Relaxed crystal structures

Ce2Ni5Ga5 (Pmmm), relaxed in r2SCAN:
{"group": "Pmmm", "cell": {"a": 4.055, "b": 5.171, "c": 8.813}, "sites": [["Ce", "1a", 0, 0, 0], ["Ce", "1g", 0, 0.5, 0.5], ["Ni", "1d", 0.5, 0, 0.5], ["Ni", "2q", 0, 0, 0.3295], ["Ni", "2r", 0, 0.5, 0.1647], ["Ga", "1f", 0.5, 0.5, 0], ["Ga", "4v", 0.5, 0.2492, 0.2626]]}

Ni2PtGa (P4/mmm), no spin, relaxed in r2SCAN:
{"group": "P4/mmm", "cell": {"a": 3.675, "c": 3.682}, "sites": [["Ni", "2e", 0, 0.5, 0.5], ["Pt", "1a", 0, 0, 0], ["Ga", "1c", 0.5, 0.5, 0]]}

MnNi4Ga3 (P4/mmm), relaxed in r2SCAN:
{"group": "P4/mmm", "cell": {"a": 4.047, "c": 5.857}, "sites": [["Mn", "1a", 0, 0, 0], ["Ga", "1c", 0.5, 0.5, 0], ["Ga", "1b", 0, 0, 0.5], ["Ga", "1d", 0.5, 0.5, 0.5], ["Ni", "4i", 0, 0.5, 0.2566]]}
